Relaxed structures from a DFT study of Cu(CH3NC(CH3)NCH2) adsorbed on Al-terminated θ-CuAl2(001)

They can include metastable forms and reference structures, such as a clean host or a free molecule. Learned potentials proposed many of the starting structures, and made any amorphous part.

A slab (Al64C4Cu25H8N2), relaxed in rev-vdW-DF2 with the first 48 atoms held:
103
Lattice="12.0884 0 0 0 12.0884 0 0 0 25" pbc="T T F"
Al 3.979 0.957 6
Al 10.023 0.957 6
Al 0.957 2.065 6
Al 7.001 2.065 6
Al 5.088 3.979 6
Al 11.132 3.979 6
Al 2.065 5.088 6
Al 8.11 5.088 6
Al 3.979 7.001 6
Al 10.023 7.001 6
Al 0.957 8.11 6
Al 7.001 8.11 6
Al 5.088 10.023 6
Al 11.132 10.023 6
Al 2.065 11.132 6
Al 8.11 11.132 6
Cu 0 0 7.218
Cu 6.044 0 7.218
Cu 3.022 3.022 7.218
Cu 9.066 3.022 7.218
Cu 0 6.044 7.218
Cu 6.044 6.044 7.218
Cu 3.022 9.066 7.218
Cu 9.066 9.066 7.218
Al 2.065 0.957 8.435
Al 8.11 0.957 8.435
Al 5.088 2.065 8.435
Al 11.132 2.065 8.435
Al 0.957 3.979 8.435
Al 7.001 3.979 8.435
Al 3.979 5.088 8.435
Al 10.023 5.088 8.435
Al 2.065 7.001 8.435
Al 8.11 7.001 8.435
Al 5.088 8.11 8.435
Al 11.132 8.11 8.435
Al 0.957 10.023 8.435
Al 7.001 10.023 8.435
Al 3.979 11.132 8.435
Al 10.023 11.132 8.435
Cu 0 0 9.653
Cu 6.044 0 9.653
Cu 3.022 3.022 9.653
Cu 9.066 3.022 9.653
Cu 0 6.044 9.653
Cu 6.044 6.044 9.653
Cu 3.022 9.066 9.653
Cu 9.066 9.066 9.653
Al 11.186 3.93 10.74
Al 3.973 0.945 10.838
Al 10.017 0.944 10.826
Al 0.982 2.044 10.844
Al 6.991 2.102 10.793
Al 5.08 3.994 10.817
Al 2.105 5.107 10.805
Al 0.925 8.12 10.811
Al 6.975 8.122 10.817
Al 5.073 10.029 10.803
Al 11.124 10.009 10.81
Al 2.061 11.122 10.85
Al 8.124 11.141 10.818
Al 8.128 5.099 10.856
Al 4.002 7.003 10.88
Al 10.014 7.015 10.894
Cu 6.046 0.043 12.11
Cu 3.04 3.014 12.139
Cu 9.054 3.041 12.132
Cu 6.103 6.025 12.063
Cu 0.005 6.06 12.098
Cu 2.981 9.062 12.127
Cu 0.006 12.082 12.137
Cu 9.029 9.037 12.154
Al 5.248 2.227 13.041
Al 10.05 5.082 12.982
Al 2.145 0.873 13.117
Al 8.164 0.912 13.089
Al 11.178 2.121 13.096
Al 0.953 3.984 13.107
Al 2.127 6.919 13.078
Al 0.785 9.88 13.075
Al 6.923 10.043 13.079
Al 10.021 11.122 13.134
Al 4.008 11.109 13.154
Al 4.013 4.997 13.297
Al 4.994 8.222 13.297
Al 7.099 4.08 13.383
Al 7.878 7.225 13.39
Al 11.026 8.045 13.366
Cu 5.794 6.262 14.448
N 9.332 6.035 14.591
C 10.336 7.071 15.014
N 7.745 4.45 15.234
H 11.203 6.587 15.498
C 8.738 5.256 15.576
H 9.872 7.763 15.739
H 6.257 3.112 15.845
C 7.127 3.621 16.279
H 7.829 2.852 16.642
C 9.159 5.384 17.007
H 6.783 4.23 17.129
H 10.135 5.865 17.104
H 9.191 4.401 17.493
H 8.423 5.998 17.558

A slab (Al64C4Cu25H8N2), relaxed in rev-vdW-DF2 with the first 48 atoms held:
103
Lattice="12.0884 0 0 0 12.0884 0 0 0 25" pbc="T T F"
Al 3.979 0.957 6
Al 10.023 0.957 6
Al 0.957 2.065 6
Al 7.001 2.065 6
Al 5.088 3.979 6
Al 11.132 3.979 6
Al 2.065 5.088 6
Al 8.11 5.088 6
Al 3.979 7.001 6
Al 10.023 7.001 6
Al 0.957 8.11 6
Al 7.001 8.11 6
Al 5.088 10.023 6
Al 11.132 10.023 6
Al 2.065 11.132 6
Al 8.11 11.132 6
Cu 0 0 7.218
Cu 6.044 0 7.218
Cu 3.022 3.022 7.218
Cu 9.066 3.022 7.218
Cu 0 6.044 7.218
Cu 6.044 6.044 7.218
Cu 3.022 9.066 7.218
Cu 9.066 9.066 7.218
Al 2.065 0.957 8.435
Al 8.11 0.957 8.435
Al 5.088 2.065 8.435
Al 11.132 2.065 8.435
Al 0.957 3.979 8.435
Al 7.001 3.979 8.435
Al 3.979 5.088 8.435
Al 10.023 5.088 8.435
Al 2.065 7.001 8.435
Al 8.11 7.001 8.435
Al 5.088 8.11 8.435
Al 11.132 8.11 8.435
Al 0.957 10.023 8.435
Al 7.001 10.023 8.435
Al 3.979 11.132 8.435
Al 10.023 11.132 8.435
Cu 0 0 9.653
Cu 6.044 0 9.653
Cu 3.022 3.022 9.653
Cu 9.066 3.022 9.653
Cu 0 6.044 9.653
Cu 6.044 6.044 9.653
Cu 3.022 9.066 9.653
Cu 9.066 9.066 9.653
Al 3.958 0.932 10.801
Al 10.017 0.946 10.825
Al 0.961 2.058 10.836
Al 6.984 2.065 10.817
Al 11.167 3.942 10.757
Al 5.063 3.965 10.823
Al 2.086 5.107 10.821
Al 8.161 5.117 10.821
Al 3.981 7.008 10.849
Al 0.942 8.117 10.822
Al 6.974 8.138 10.766
Al 5.068 10.009 10.82
Al 11.143 10.006 10.81
Al 8.128 11.139 10.832
Al 10.037 7.032 10.917
Al 2.062 11.112 10.853
Cu 6.085 6.038 12.008
Cu 0.021 -0.001 12.129
Cu 3.007 3.048 12.13
Cu 0.002 6.069 12.118
Cu 9.048 9.069 12.129
Cu 6.057 12.068 12.115
Cu 9.034 3.037 12.152
Cu 3.025 9.052 12.152
Al 6.852 3.846 13.049
Al 10.063 5.053 13.037
Al 2.134 0.916 13.105
Al 8.17 0.884 13.099
Al 11.153 2.1 13.104
Al 0.914 3.974 13.111
Al 2.117 6.936 13.091
Al 0.833 9.902 13.082
Al 6.876 9.925 13.059
Al 3.982 11.134 13.134
Al 10.047 11.124 13.135
Al 5.014 1.989 13.152
Al 8.022 7.113 13.181
Al 4.012 5.047 13.295
Al 5.01 8.006 13.338
Al 11.056 8.096 13.358
Cu 6.1 5.962 14.368
N 9.236 6.179 14.528
C 10.28 7.174 14.995
H 11.096 6.66 15.53
C 8.671 5.455 15.609
N 7.376 5.402 15.746
H 9.799 7.88 15.696
H 10.622 4.69 16.123
C 9.607 4.73 16.537
H 6.923 3.545 16.676
H 9.254 3.7 16.695
C 6.815 4.628 16.859
H 5.746 4.852 16.937
H 9.658 5.216 17.525
H 7.303 4.878 17.814

A slab (Al64C4Cu25H8N2), relaxed in rev-vdW-DF2 with the first 48 atoms held:
103
Lattice="12.0884 0 0 0 12.0884 0 0 0 25" pbc="T T F"
Al 3.979 0.957 6
Al 10.023 0.957 6
Al 0.957 2.065 6
Al 7.001 2.065 6
Al 5.088 3.979 6
Al 11.132 3.979 6
Al 2.065 5.088 6
Al 8.11 5.088 6
Al 3.979 7.001 6
Al 10.023 7.001 6
Al 0.957 8.11 6
Al 7.001 8.11 6
Al 5.088 10.023 6
Al 11.132 10.023 6
Al 2.065 11.132 6
Al 8.11 11.132 6
Cu 0 0 7.218
Cu 6.044 0 7.218
Cu 3.022 3.022 7.218
Cu 9.066 3.022 7.218
Cu 0 6.044 7.218
Cu 6.044 6.044 7.218
Cu 3.022 9.066 7.218
Cu 9.066 9.066 7.218
Al 2.065 0.957 8.435
Al 8.11 0.957 8.435
Al 5.088 2.065 8.435
Al 11.132 2.065 8.435
Al 0.957 3.979 8.435
Al 7.001 3.979 8.435
Al 3.979 5.088 8.435
Al 10.023 5.088 8.435
Al 2.065 7.001 8.435
Al 8.11 7.001 8.435
Al 5.088 8.11 8.435
Al 11.132 8.11 8.435
Al 0.957 10.023 8.435
Al 7.001 10.023 8.435
Al 3.979 11.132 8.435
Al 10.023 11.132 8.435
Cu 0 0 9.653
Cu 6.044 0 9.653
Cu 3.022 3.022 9.653
Cu 9.066 3.022 9.653
Cu 0 6.044 9.653
Cu 6.044 6.044 9.653
Cu 3.022 9.066 9.653
Cu 9.066 9.066 9.653
Al 10.022 0.936 10.829
Al 3.953 0.955 10.78
Al 6.98 2.059 10.824
Al 5.096 3.969 10.828
Al 11.163 3.954 10.768
Al 2.074 5.091 10.817
Al 8.112 5.079 10.822
Al 3.975 6.989 10.815
Al 10.018 6.969 10.813
Al 0.955 8.126 10.814
Al 6.984 8.124 10.821
Al 11.141 10.009 10.804
Al 8.105 11.142 10.813
Al 2.065 11.16 10.789
Al 0.949 2.032 10.891
Al 5.084 10.037 10.859
Cu 9.09 2.975 12.044
Cu 6.004 0.009 12.145
Cu 12.057 0.008 12.108
Cu 6.066 6.032 12.134
Cu 0.003 6.065 12.12
Cu 9.06 9.025 12.117
Cu 3.036 9.096 12.132
Cu 2.971 2.995 12.153
Al 0.809 3.921 13.008
Al 3.746 11.372 13.04
Al 5.068 2.097 13.103
Al 3.969 5.096 13.119
Al 8.233 6.865 13.063
Al 2.13 6.969 13.085
Al 5.15 8.153 13.099
Al 11.18 8.161 13.092
Al 0.937 10.033 13.097
Al 7 10.018 13.135
Al 9.965 11.115 13.086
Al 8.087 0.905 13.177
Al 6.969 3.972 13.212
Al 10.119 4.975 13.231
Al 11.057 1.923 13.408
Al 1.816 1.089 13.508
Cu 8.956 2.992 14.404
N 11.575 1.657 15.23
C 0.896 1.239 15.338
H 0.976 0.222 15.774
H 1.469 1.926 15.987
N 9.652 2.569 16.136
C 10.844 1.999 16.306
H 7.956 3.463 16.968
C 8.849 2.922 17.304
H 0.11 1.033 17.68
C 11.379 1.759 17.692
H 8.509 2.03 17.86
H 9.396 3.577 18.004
H 11.761 2.697 18.126
H 10.588 1.391 18.358

A slab (Al64C4Cu25H8N2), relaxed in rev-vdW-DF2 with the first 48 atoms held:
103
Lattice="12.0884 0 0 0 12.0884 0 0 0 25" pbc="T T F"
Al 3.979 0.957 6
Al 10.023 0.957 6
Al 0.957 2.065 6
Al 7.001 2.065 6
Al 5.088 3.979 6
Al 11.132 3.979 6
Al 2.065 5.088 6
Al 8.11 5.088 6
Al 3.979 7.001 6
Al 10.023 7.001 6
Al 0.957 8.11 6
Al 7.001 8.11 6
Al 5.088 10.023 6
Al 11.132 10.023 6
Al 2.065 11.132 6
Al 8.11 11.132 6
Cu 0 0 7.218
Cu 6.044 0 7.218
Cu 3.022 3.022 7.218
Cu 9.066 3.022 7.218
Cu 0 6.044 7.218
Cu 6.044 6.044 7.218
Cu 3.022 9.066 7.218
Cu 9.066 9.066 7.218
Al 2.065 0.957 8.435
Al 8.11 0.957 8.435
Al 5.088 2.065 8.435
Al 11.132 2.065 8.435
Al 0.957 3.979 8.435
Al 7.001 3.979 8.435
Al 3.979 5.088 8.435
Al 10.023 5.088 8.435
Al 2.065 7.001 8.435
Al 8.11 7.001 8.435
Al 5.088 8.11 8.435
Al 11.132 8.11 8.435
Al 0.957 10.023 8.435
Al 7.001 10.023 8.435
Al 3.979 11.132 8.435
Al 10.023 11.132 8.435
Cu 0 0 9.653
Cu 6.044 0 9.653
Cu 3.022 3.022 9.653
Cu 9.066 3.022 9.653
Cu 0 6.044 9.653
Cu 6.044 6.044 9.653
Cu 3.022 9.066 9.653
Cu 9.066 9.066 9.653
Al 10.018 0.945 10.816
Al 0.979 2.063 10.82
Al 7.004 2.092 10.79
Al 11.167 3.95 10.791
Al 5.114 3.972 10.782
Al 3.955 6.979 10.81
Al 10.014 6.983 10.792
Al 0.942 8.095 10.797
Al 6.969 8.139 10.777
Al 5.07 10.027 10.819
Al 11.13 9.998 10.78
Al 8.108 11.154 10.818
Al 3.973 0.959 10.853
Al 2.06 5.063 10.869
Al 8.132 5.063 10.87
Al 2.061 11.131 10.857
Cu 6.024 0.03 12.13
Cu 3.071 3.019 12.148
Cu 9.111 3.031 12.121
Cu 6.073 6.017 12.133
Cu 12.044 6.028 12.052
Cu 2.962 9.057 12.142
Cu 9.072 9.091 12.146
Cu 0.001 12.034 12.139
Al 8.179 6.963 12.914
Al 5.332 2.294 13.046
Al 0.656 9.731 13.037
Al 8.1 0.982 13.118
Al 11.255 2.105 13.05
Al 4.021 5.093 13.115
Al 5.068 8.113 13.107
Al 6.915 9.987 13.081
Al 3.917 11.169 13.116
Al 9.956 11.201 13.097
Al 2.072 0.949 13.153
Al 2.124 6.969 13.198
Al 1.105 3.96 13.349
Al 10.154 4.931 13.276
Al 7.24 4.117 13.482
Al 10.88 7.824 13.489
Cu 0.277 5.936 14.456
N 9.426 5.254 15.072
C 8.162 4.523 15.283
N 10.882 7.03 15.454
H 8.375 3.544 15.75
H 7.47 5.076 15.935
C 9.851 6.216 15.878
H 0.107 8.588 15.937
C 11.403 8.009 16.429
H 10.626 8.717 16.764
H 8.471 7.324 17.099
C 9.182 6.483 17.194
H 11.845 7.511 17.307
H 8.626 5.605 17.536
H 9.913 6.76 17.962

A slab (Al64C4Cu25H8N2), relaxed in rev-vdW-DF2 with the first 48 atoms held:
103
Lattice="12.0884 0 0 0 12.0884 0 0 0 25" pbc="T T F"
Al 3.979 0.957 6
Al 10.023 0.957 6
Al 0.957 2.065 6
Al 7.001 2.065 6
Al 5.088 3.979 6
Al 11.132 3.979 6
Al 2.065 5.088 6
Al 8.11 5.088 6
Al 3.979 7.001 6
Al 10.023 7.001 6
Al 0.957 8.11 6
Al 7.001 8.11 6
Al 5.088 10.023 6
Al 11.132 10.023 6
Al 2.065 11.132 6
Al 8.11 11.132 6
Cu 0 0 7.218
Cu 6.044 0 7.218
Cu 3.022 3.022 7.218
Cu 9.066 3.022 7.218
Cu 0 6.044 7.218
Cu 6.044 6.044 7.218
Cu 3.022 9.066 7.218
Cu 9.066 9.066 7.218
Al 2.065 0.957 8.435
Al 8.11 0.957 8.435
Al 5.088 2.065 8.435
Al 11.132 2.065 8.435
Al 0.957 3.979 8.435
Al 7.001 3.979 8.435
Al 3.979 5.088 8.435
Al 10.023 5.088 8.435
Al 2.065 7.001 8.435
Al 8.11 7.001 8.435
Al 5.088 8.11 8.435
Al 11.132 8.11 8.435
Al 0.957 10.023 8.435
Al 7.001 10.023 8.435
Al 3.979 11.132 8.435
Al 10.023 11.132 8.435
Cu 0 0 9.653
Cu 6.044 0 9.653
Cu 3.022 3.022 9.653
Cu 9.066 3.022 9.653
Cu 0 6.044 9.653
Cu 6.044 6.044 9.653
Cu 3.022 9.066 9.653
Cu 9.066 9.066 9.653
Al 3.963 0.935 10.789
Al 10.018 0.951 10.797
Al 0.918 2.057 10.836
Al 7.008 2.057 10.807
Al 11.123 3.94 10.835
Al 5.093 3.968 10.803
Al 2.064 5.087 10.837
Al 8.098 5.101 10.803
Al 10.001 6.987 10.79
Al 0.945 8.116 10.802
Al 7.005 8.137 10.769
Al 5.114 10.027 10.768
Al 11.122 10.032 10.81
Al 2.078 11.12 10.804
Al 3.97 6.992 10.874
Al 8.115 11.137 10.888
Cu 2.977 3 12.124
Cu 9.059 2.991 12.148
Cu 12.065 6 12.124
Cu 9.059 9.084 12.098
Cu 6.059 12.082 12.096
Cu 12.058 12.081 12.148
Cu 6.008 6.11 12.154
Cu 3.087 9.03 12.153
Al 2.159 0.817 13.049
Al 0.768 3.791 13.026
Al 9.883 5.181 13.049
Al 5.038 2.08 13.103
Al 6.922 4.006 13.094
Al 3.923 5.088 13.123
Al 2.065 6.945 13.122
Al 8.081 7.06 13.143
Al 11.144 8.062 13.104
Al 5.491 8.514 13.057
Al 0.983 9.944 13.094
Al 4.037 11.103 13.143
Al 7.691 1.281 13.41
Al 10.347 10.714 13.417
Al 10.522 1.452 13.496
Al 7.482 10.507 13.623
C 0.208 3.229 14.907
Cu 9.021 12.05 14.932
N 11.255 2.201 15.062
H 1.152 2.908 15.395
H 11.995 4.172 15.405
C 10.834 1.825 16.294
N 9.896 0.895 16.409
H 0.461 2.392 17.458
C 11.454 2.492 17.492
H 11.237 3.571 17.481
H 8.628 11.825 17.601
C 9.415 0.492 17.73
H 10.209 0.036 18.346
H 8.973 1.334 18.29
H 11.094 2.076 18.436
